Relaxed point defects in TiLi2CdO4 (P4122)

Each is one defect in a periodic cell, named by the atoms that it adds and removes. Nearby atoms may have rearranged, and its site needn't be the most stable one. Unless it was free, the lattice is the bulk crystal's, which may come from another functional.

One O vacancy (Cd16Li32O63Ti16), relaxed in r2SCAN:
127
Lattice="-12.001 0 0 0 -12.001 0 6.0005 6.0005 8.92" pbc="T T T"
Li -8.982 -10.563 0.006
Ti 0.004 -10.487 0.029
O -1.37 -9.172 0.014
Cd -2.994 -7.576 0.003
Li 0.004 -7.513 0.009
Ti -6.132 -4.684 0.038
Ti -11.963 -4.512 0.013
O -1.282 -3.165 0.028
Li -2.855 -4.66 0.052
O -7.198 -3.1 0.06
Li -6.075 -1.379 0.113
O -7.393 -5.987 0.179
O -1.339 -5.987 0.227
O -1.407 -0.014 0.224
O -7.385 0.068 0.212
Cd -4.493 -3.035 1.903
O -6.032 -10.614 1.986
O -0.007 -10.615 2.002
O -6.054 -4.692 2.044
O 0.01 -4.655 1.998
Li -10.482 0.011 2.123
Cd -10.435 -8.984 2.236
Li -7.425 -8.982 2.226
Cd -4.438 -8.997 2.228
Li -1.445 -9.008 2.221
O -8.828 -7.376 2.246
O -2.819 -7.382 2.249
Li -4.471 -6.018 2.18
Ti -1.486 -6.01 2.241
O -2.796 -4.659 2.226
O -8.838 -4.638 2.218
Cd -10.444 -2.987 2.246
Li -7.448 -2.989 2.21
Li -1.459 -2.994 2.227
O -8.842 -1.344 2.231
Ti -1.543 -0.029 2.153
O -8.842 1.405 2.205
O -2.833 1.389 2.208
Li 1.521 -5.987 2.327
Ti -7.519 0.036 2.261
Li -4.464 0 2.268
Ti -7.528 -6.021 2.37
O -6.053 -1.318 2.43
O -2.789 -1.326 2.361
O -6.031 -7.369 2.497
O -0.005 -7.359 2.469
O 0 -1.328 2.474
O -7.371 0.001 4.228
O -7.388 -6.015 4.255
O -1.36 -6.015 4.252
Li -5.98 -4.458 4.324
O -4.633 -2.837 4.278
O -1.322 0.001 4.305
Li 0.003 1.533 4.322
Cd -3.029 -4.402 4.425
O -7.361 -2.828 4.421
O -1.341 -2.824 4.44
Ti -5.961 -1.531 4.382
Ti -0.02 -1.454 4.449
Li -2.996 -1.449 4.365
Cd -2.972 1.564 4.449
O -7.358 -8.824 4.482
O -4.615 -8.836 4.498
O -1.355 -8.822 4.46
O 1.383 -8.816 4.49
Ti -5.96 -7.529 4.494
Ti -0.006 -7.474 4.473
Li -2.978 -7.429 4.481
Li 2.982 -7.424 4.545
Li -0.002 -4.454 4.527
Cd 2.984 -4.39 4.48
O 1.39 -2.781 4.497
Li -8.998 -1.415 4.453
Li -5.998 1.514 4.535
Cd -8.984 1.594 4.463
O -4.653 -6.02 4.702
O 1.369 -5.999 4.674
O -4.637 -0.018 4.653
O 1.379 0.028 4.734
O -5.948 -1.384 6.421
O -5.967 -7.361 6.49
O 0.036 -7.346 6.456
O 0.04 -1.316 6.513
Li -1.54 -0.005 6.534
Li 1.436 3.047 6.487
O -3.169 -1.383 6.647
Li -7.489 -0.004 6.646
O -3.153 -7.355 6.686
O 2.837 -7.336 6.681
Ti -4.507 -5.983 6.703
Li -1.529 -5.985 6.661
Ti 1.504 -5.959 6.709
O -3.189 -4.609 6.683
O 2.835 -4.599 6.723
Cd -1.568 -2.985 6.667
Li 1.438 -2.953 6.675
Cd 4.46 -2.99 6.677
O 2.857 -1.325 6.698
Ti -4.499 -0.018 6.651
Ti 1.526 0.039 6.677
O -3.139 1.358 6.696
O 2.848 1.413 6.736
Li -4.531 2.981 6.711
Cd -1.54 3.005 6.72
Cd 4.447 3.018 6.731
Li 4.461 -6.006 6.83
Li -4.563 -3.012 6.769
O -5.984 -4.648 6.947
O 0.01 -4.614 6.881
O -5.958 1.351 6.894
O 0.091 1.435 7.009
O -4.642 -5.979 8.719
O 1.346 -5.92 8.673
O -4.623 0.001 8.663
Li 0.008 -1.573 8.794
O 1.39 0.09 8.777
Li 2.987 -4.596 8.913
Ti -0.016 -4.477 8.915
O -4.64 -3.158 8.887
O -1.378 -3.135 8.914
O 1.344 -3.127 8.892
Cd -3.016 -1.574 8.914
Li -3.09 1.388 8.895
O -4.561 2.797 8.903
Cd 2.754 4.19 8.906
Cd -2.977 4.428 8.917
Li 5.969 4.477 8.893
